Relaxed structures: P-3m1 Rb2PtC2(10-10) on P21/m ZrSe3(001)

3 cells of Rb2PtC2(10-10) on 4 of ZrSe3(001), with [1-213] along [010]; the film is strained by +1.4% and −3.6% in the plane and +1.6% along its normal. The learned potential PET-MAD placed the film on the substrate, for up to three pairs of terminations. DFT then relaxed up to 6 Å on each side of the interface, with the rest of the substrate held and the rest of the film rigid, and the same atoms of each slab alone.

The interface (30 C, 15 Pt, 30 Rb, 72 Se and 24 Zr atoms), relaxed in r2SCAN+rVV10:
171
Lattice="-7.522 0 0 -3.761 -10.8353 0 0 0 64" pbc="T T F"
Se -10.35 -8.68 7.041
Se -6.589 -8.68 7.041
Se -6.58 -5.603 7.016
Se -2.819 -5.603 7.016
Se -6.589 -3.263 7.041
Se -2.828 -3.263 7.041
Se -6.58 -0.185 7.016
Se -2.819 -0.185 7.016
Zr -8.465 -9.857 8.662
Zr -4.704 -9.857 8.662
Zr -8.465 -4.44 8.662
Zr -4.704 -4.44 8.662
Se -8.462 -7.146 9.649
Se -4.701 -7.146 9.649
Se -4.701 -1.728 9.649
Se -0.94 -1.728 9.649
Se -10.344 -9.858 10.644
Se -6.583 -9.858 10.644
Se -6.583 -4.44 10.644
Se -2.822 -4.44 10.644
Zr -6.582 -7.147 11.63
Zr -2.821 -7.147 11.63
Zr -6.582 -1.729 11.63
Zr -2.821 -1.729 11.63
Se -8.462 -8.345 13.234
Se -4.701 -8.345 13.234
Se -8.462 -2.928 13.234
Se -4.701 -2.928 13.234
Se -8.462 -5.992 13.292
Se -4.701 -5.992 13.292
Se -4.701 -0.574 13.292
Se -0.94 -0.574 13.292
Se -10.343 -9.779 16.471
Se -6.582 -9.779 16.471
Se -6.582 -7.425 16.529
Se -2.821 -7.425 16.529
Se -6.582 -4.362 16.471
Se -2.821 -4.362 16.471
Se -6.582 -2.008 16.529
Se -2.821 -2.008 16.529
Zr -8.462 -8.624 18.133
Zr -4.701 -8.624 18.133
Zr -8.462 -3.206 18.133
Zr -4.701 -3.206 18.133
Se -8.462 -5.911 19.105
Se -4.701 -5.911 19.105
Se -4.701 -0.493 19.105
Se -0.94 -0.493 19.105
Se -10.343 -8.626 20.122
Se -6.582 -8.626 20.122
Se -6.582 -3.208 20.122
Se -2.821 -3.208 20.122
Zr -6.582 -5.913 21.094
Zr -2.821 -5.913 21.094
Zr -6.582 -0.495 21.094
Zr -2.821 -0.495 21.094
Se -8.462 -7.112 22.698
Se -4.701 -7.112 22.698
Se -4.701 -1.694 22.698
Se -0.94 -1.694 22.698
Se -8.462 -10.175 22.756
Se -4.701 -10.175 22.756
Se -8.462 -4.758 22.756
Se -4.701 -4.758 22.756
Se -10.343 -8.545 25.935
Se -6.582 -8.545 25.935
Se -6.582 -3.128 25.935
Se -2.821 -3.128 25.935
Se -6.582 -6.191 25.992
Se -2.821 -6.191 25.992
Se -6.582 -0.774 25.992
Se -2.821 -0.774 25.992
Zr -8.462 -7.39 27.597
Zr -4.701 -7.39 27.597
Zr -4.701 -1.972 27.597
Zr -0.94 -1.972 27.597
Se -8.46 -10.094 28.588
Se -4.702 -10.096 28.588
Se -8.461 -4.68 28.584
Se -4.702 -4.681 28.584
Se -6.581 -7.391 29.581
Se -2.82 -7.39 29.576
Se -6.582 -1.974 29.57
Se -2.82 -1.969 29.571
Zr -10.341 -10.098 30.582
Zr -6.579 -10.089 30.59
Zr -6.582 -4.688 30.584
Zr -2.821 -4.674 30.578
Se -8.443 -3.407 32.143
Se -4.72 -3.401 32.137
Se -4.684 -0.54 32.142
Se -8.474 -8.841 32.191
Se -4.687 -8.841 32.182
Se -8.48 -5.931 32.174
Se -4.683 -5.931 32.183
Se -0.953 -0.533 32.156
Rb -6.588 -7.285 34.812
Rb -10.314 -10.766 34.933
Rb -2.832 -3.684 34.943
C -3.442 -7.882 36.737
C -7.198 -4.276 36.725
C -3.448 -0.652 36.737
Pt -5.799 -10.112 36.764
C -4.379 -8.749 36.766
Pt -9.535 -6.528 36.755
C -8.112 -5.168 36.751
Pt -5.791 -2.897 36.752
C -4.373 -1.532 36.758
Rb -8.742 -9.373 38.276
Rb -4.994 -5.775 38.252
Rb -1.207 -2.14 38.255
Rb -4.742 -9.177 39.838
Rb -8.51 -5.57 39.83
Rb -4.741 -1.958 39.832
C -10.049 -10.705 41.427
C -9.211 -9.765 41.417
Pt -7.75 -8.427 41.423
C -6.288 -7.093 41.427
C -5.45 -6.153 41.417
Pt -3.989 -4.815 41.423
C -2.527 -3.481 41.427
C -1.689 -2.541 41.417
Pt -7.75 -1.203 41.423
Rb -3.161 -7.63 43.022
Rb -6.922 -4.018 43.022
Rb -3.161 -0.406 43.022
Rb -6.708 -7.445 44.534
Rb -2.947 -3.833 44.534
Rb -6.708 -0.221 44.534
Pt -5.869 -10.232 46.133
C -4.408 -8.899 46.138
C -3.57 -7.959 46.128
Pt -9.63 -6.621 46.133
C -8.169 -5.287 46.138
C -7.331 -4.347 46.128
Pt -5.869 -3.009 46.133
C -4.408 -1.675 46.138
C -3.57 -0.735 46.128
Rb -8.802 -9.435 47.733
Rb -5.041 -5.824 47.733
Rb -1.28 -2.212 47.733
Rb -4.827 -9.251 49.245
Rb -8.588 -5.639 49.245
Rb -4.827 -2.027 49.245
C -10.049 -10.705 50.848
C -9.211 -9.765 50.838
Pt -7.75 -8.427 50.844
C -6.288 -7.093 50.848
C -5.45 -6.153 50.838
Pt -3.989 -4.815 50.844
C -2.527 -3.481 50.848
C -1.689 -2.541 50.838
Pt -7.75 -1.203 50.844
Rb -3.21 -7.659 52.426
Rb -6.971 -4.048 52.426
Rb -3.21 -0.436 52.426
Rb -6.775 -7.499 53.898
Rb -3.014 -3.887 53.898
Rb -6.775 -0.275 53.898
Pt -5.81 -10.205 55.524
C -4.389 -8.838 55.508
C -3.473 -7.964 55.479
Pt -9.571 -6.593 55.524
C -8.15 -5.226 55.508
C -7.234 -4.352 55.479
Pt -5.81 -2.982 55.524
C -4.389 -1.615 55.508
C -3.473 -0.74 55.479
Rb -9.022 -9.691 56.979
Rb -5.261 -6.079 56.979
Rb -1.5 -2.467 56.979

The strained slab of P-3m1 Rb2PtC2(10-10) alone (30 C, 15 Pt and 30 Rb atoms), relaxed in r2SCAN+rVV10:
75
Lattice="-7.522 0 0 -3.761 -10.8353 0 0 0 35.84" pbc="T T F"
Rb -10.269 -10.805 7.069
Rb -6.507 -7.193 7.069
Rb -2.747 -3.581 7.068
Pt -5.902 -10.238 8.516
C -4.483 -8.867 8.538
C -3.565 -7.993 8.502
Pt -9.664 -6.626 8.516
C -8.244 -5.255 8.538
C -7.326 -4.381 8.502
Pt -5.902 -3.014 8.516
C -4.483 -1.643 8.539
C -3.565 -0.769 8.502
Rb -8.737 -9.372 10.15
Rb -4.974 -5.76 10.151
Rb -1.214 -2.149 10.151
Rb -4.762 -9.195 11.627
Rb -8.521 -5.582 11.627
Rb -4.761 -1.97 11.628
C -10.039 -10.694 13.219
C -9.201 -9.754 13.209
Pt -7.739 -8.416 13.215
C -6.278 -7.083 13.219
C -5.44 -6.143 13.209
Pt -3.978 -4.804 13.215
C -2.517 -3.471 13.219
C -1.679 -2.531 13.209
Pt -7.739 -1.193 13.215
Rb -3.15 -7.619 14.814
Rb -6.911 -4.008 14.814
Rb -3.15 -0.396 14.814
Rb -6.697 -7.434 16.326
Rb -2.936 -3.823 16.326
Rb -6.697 -0.211 16.326
Pt -5.859 -10.222 17.926
C -4.398 -8.889 17.93
C -3.559 -7.948 17.92
Pt -9.62 -6.61 17.926
C -8.159 -5.277 17.93
C -7.32 -4.337 17.92
Pt -5.859 -2.998 17.926
C -4.397 -1.665 17.93
C -3.559 -0.725 17.92
Rb -8.792 -9.425 19.525
Rb -5.031 -5.813 19.525
Rb -1.27 -2.202 19.525
Rb -4.817 -9.24 21.037
Rb -8.578 -5.628 21.037
Rb -4.817 -2.017 21.037
C -10.039 -10.694 22.64
C -9.201 -9.754 22.631
Pt -7.739 -8.416 22.636
C -6.278 -7.083 22.64
C -5.44 -6.143 22.631
Pt -3.978 -4.804 22.636
C -2.517 -3.471 22.64
C -1.679 -2.531 22.631
Pt -7.739 -1.193 22.636
Rb -3.2 -7.649 24.218
Rb -6.96 -4.037 24.218
Rb -3.2 -0.425 24.218
Rb -6.765 -7.488 25.69
Rb -3.004 -3.877 25.69
Rb -6.765 -0.265 25.69
Pt -5.799 -10.195 27.316
C -4.378 -8.828 27.3
C -3.462 -7.954 27.271
Pt -9.56 -6.583 27.316
C -8.139 -5.216 27.3
C -7.223 -4.342 27.271
Pt -5.799 -2.971 27.316
C -4.378 -1.604 27.3
C -3.462 -0.73 27.271
Rb -9.012 -9.68 28.771
Rb -5.251 -6.068 28.771
Rb -1.49 -2.457 28.771
